Relaxed structures from a DFT study of a free-standing 0.42 nm thick (101) film of IrSi (Pnma); 6 atomic layers, both faces Ir-terminated and cut 0.21 Å above the next Si layer

They can include metastable forms, forms that only their symmetry keeps from distorting, and reference structures, such as a clean host or a free molecule. Many lattices were held, and may come from another functional.

A film (4 Ir and 4 Si atoms), relaxed in PBEsol:
8
Lattice="3.2566 0 0 0 8.3786 0 0 0 17.5" pbc="T T F"
Si 2.442 3.35 7.361
Ir 0.814 1.565 7.79
Si 2.442 8.03 7.787
Ir 2.442 5.593 8.093
Ir 0.814 7.489 9.407
Ir 2.442 3.138 9.71
Si 0.814 5.052 9.713
Si 0.814 1.354 10.139

A film (4 Ir and 4 Si atoms), relaxed in r2SCAN:
8
Lattice="3.2566 0 0 0 8.3786 0 0 0 17.5" pbc="T T F"
Si 2.442 3.339 7.355
Ir 0.814 1.562 7.788
Si 2.442 8.014 7.789
Ir 2.442 5.58 8.085
Ir 0.814 7.503 9.415
Ir 2.442 3.142 9.712
Si 0.814 5.068 9.711
Si 0.814 1.365 10.145
